Relaxed structures: Pm-3m CoGa(110) on P-3m1 La2O3(0001)

5 cells of CoGa(110) on 4 of La2O3(0001), with [1-10] along [11-20]; the film is strained by −2.1% and −4.1% in the plane and +2.6% along its normal. The learned potential PET-MAD placed the film on the substrate, for up to three pairs of terminations. DFT then relaxed up to 6 Å on each side of the interface, with the rest of the substrate held and the rest of the film rigid, and the same atoms of each slab alone.

The interface (30 Co, 30 Ga, 24 La and 36 O atoms), relaxed in r2SCAN+rVV10:
120
Lattice="3.9241 0 0 0 13.5935 0 0 0 43.2" pbc="T T F"
O 3.923 2.262 6.933
O 1.961 5.66 6.933
O 3.923 9.059 6.933
O 1.961 12.457 6.933
La 1.959 1.127 7.561
La 3.921 4.525 7.561
La 1.959 7.924 7.561
La 3.921 11.322 7.561
O 0.003 0.007 9.096
O 1.965 3.405 9.096
O 0.003 6.803 9.096
O 1.965 10.202 9.096
La 3.921 2.263 10.59
La 1.959 5.662 10.59
La 3.921 9.06 10.59
La 1.959 12.459 10.59
O 1.964 1.134 11.263
O 0.002 4.532 11.263
O 1.964 7.931 11.263
O 0.002 11.329 11.263
O 0 2.266 13.029
O 1.962 5.664 13.029
O 0 9.062 13.029
O 1.962 12.461 13.029
La 1.962 1.133 13.688
La 0 4.531 13.688
La 1.962 7.93 13.688
La 0 11.328 13.688
O 0 0 15.178
O 1.962 3.398 15.178
O 0 6.797 15.178
O 1.962 10.195 15.178
La 0 2.266 16.669
La 1.962 5.664 16.669
La 0 9.062 16.669
La 1.962 12.461 16.669
O 1.962 1.133 17.327
O 0 4.531 17.327
O 1.962 7.93 17.327
O 0 11.328 17.327
O 1.96 5.721 19.056
O 1.96 12.455 19.051
O 3.923 9.015 19.189
O 3.923 2.249 19.263
La 3.923 11.349 19.741
La 1.962 1.061 19.837
La 3.923 4.583 19.776
La 1.961 7.893 19.805
O 3.919 13.273 21.165
O 1.96 3.831 21.348
O 3.917 6.659 21.306
O 1.958 10.383 21.438
O 1.956 1.275 22.46
La 1.956 12.565 22.718
La 3.918 2.391 22.77
La 1.959 5.696 22.794
La 3.914 9.303 22.849
O 1.952 8.064 23.223
O 3.919 4.532 23.666
O 3.917 11.54 23.652
Ga 1.947 8.085 25.254
Co 3.908 4.131 25.596
Co 3.909 12.049 25.56
Ga 1.947 2.664 25.7
Ga 1.947 13.552 25.732
Ga 1.947 10.665 25.834
Co 3.909 1.314 25.873
Ga 1.947 5.502 25.936
Co 3.909 6.851 26.028
Co 3.909 9.323 26.015
Ga 3.909 2.669 27.793
Ga 3.909 10.821 27.838
Ga 3.909 13.518 27.785
Co 1.947 1.297 27.919
Co 1.947 4.009 27.895
Ga 3.909 5.371 27.867
Co 1.947 12.172 27.871
Co 1.946 6.746 28.02
Ga 3.909 8.098 27.982
Co 1.947 9.456 28.004
Co 3.908 1.296 29.94
Ga 1.946 2.647 29.93
Co 3.908 4.004 29.927
Ga 1.946 10.832 29.944
Co 3.908 12.183 29.918
Ga 1.946 13.537 29.922
Ga 1.946 5.361 29.954
Co 3.908 6.721 29.991
Ga 1.946 8.102 29.989
Co 3.908 9.476 29.989
Co 1.945 1.299 31.988
Ga 3.908 2.659 32.018
Co 1.945 4.017 31.988
Ga 3.908 5.377 32.018
Co 1.945 6.736 31.988
Ga 3.908 8.096 32.018
Co 1.945 9.455 31.988
Ga 3.908 10.815 32.018
Co 1.945 12.174 31.988
Ga 3.908 13.533 32.018
Co 3.904 1.298 34.018
Ga 1.942 2.659 34.049
Co 3.904 4.017 34.018
Ga 1.942 5.378 34.049
Co 3.904 6.736 34.018
Ga 1.942 8.096 34.049
Co 3.904 9.454 34.018
Ga 1.942 10.815 34.049
Co 3.904 12.173 34.018
Ga 1.942 13.534 34.049
Co 1.939 1.3 35.974
Co 1.939 4.019 35.974
Co 1.939 6.738 35.974
Co 1.939 9.456 35.974
Co 1.939 12.175 35.974
Ga 3.902 2.66 36.324
Ga 3.902 5.379 36.324
Ga 3.902 8.098 36.324
Ga 3.902 10.816 36.324
Ga 3.902 13.535 36.324

The strained slab of Pm-3m CoGa(110) alone (30 Co and 30 Ga atoms), relaxed in r2SCAN+rVV10:
60
Lattice="3.9241 0 0 0 13.5935 0 0 0 24" pbc="T T F"
Ga 1.937 2.659 6.624
Ga 1.937 5.377 6.624
Ga 1.937 8.096 6.624
Ga 1.937 10.815 6.624
Ga 1.937 13.533 6.624
Co 3.899 1.299 6.986
Co 3.899 4.018 6.986
Co 3.899 6.736 6.986
Co 3.899 9.455 6.986
Co 3.899 12.174 6.986
Co 1.938 1.299 8.944
Ga 3.9 2.658 8.915
Co 1.938 4.017 8.944
Ga 3.9 5.377 8.915
Co 1.938 6.736 8.944
Ga 3.9 8.096 8.914
Co 1.938 9.455 8.944
Ga 3.9 10.814 8.915
Co 1.938 12.174 8.944
Ga 3.9 13.533 8.915
Co 3.902 1.299 10.984
Ga 1.94 2.658 10.953
Co 3.902 4.018 10.984
Ga 1.94 5.377 10.953
Co 3.902 6.736 10.984
Ga 1.94 8.095 10.953
Co 3.902 9.455 10.984
Ga 1.94 10.814 10.953
Co 3.902 12.174 10.984
Ga 1.94 13.533 10.953
Co 1.941 1.299 13.004
Ga 3.903 2.658 13.033
Co 1.941 4.017 13.004
Ga 3.903 5.377 13.033
Co 1.941 6.736 13.004
Ga 3.903 8.096 13.033
Co 1.941 9.455 13.004
Ga 3.903 10.815 13.033
Co 1.941 12.173 13.004
Ga 3.903 13.533 13.033
Co 3.9 1.298 15.034
Co 3.9 4.017 15.034
Co 3.9 6.735 15.034
Co 3.9 9.454 15.034
Co 3.9 12.173 15.034
Ga 1.937 2.659 15.065
Ga 1.937 5.377 15.065
Ga 1.937 8.096 15.065
Ga 1.937 10.815 15.065
Ga 1.937 13.534 15.065
Co 1.935 1.3 16.99
Co 1.935 4.019 16.99
Co 1.935 6.738 16.99
Co 1.935 9.456 16.99
Co 1.935 12.175 16.99
Ga 3.898 2.66 17.34
Ga 3.898 5.379 17.34
Ga 3.898 8.098 17.34
Ga 3.898 10.816 17.34
Ga 3.898 13.535 17.34
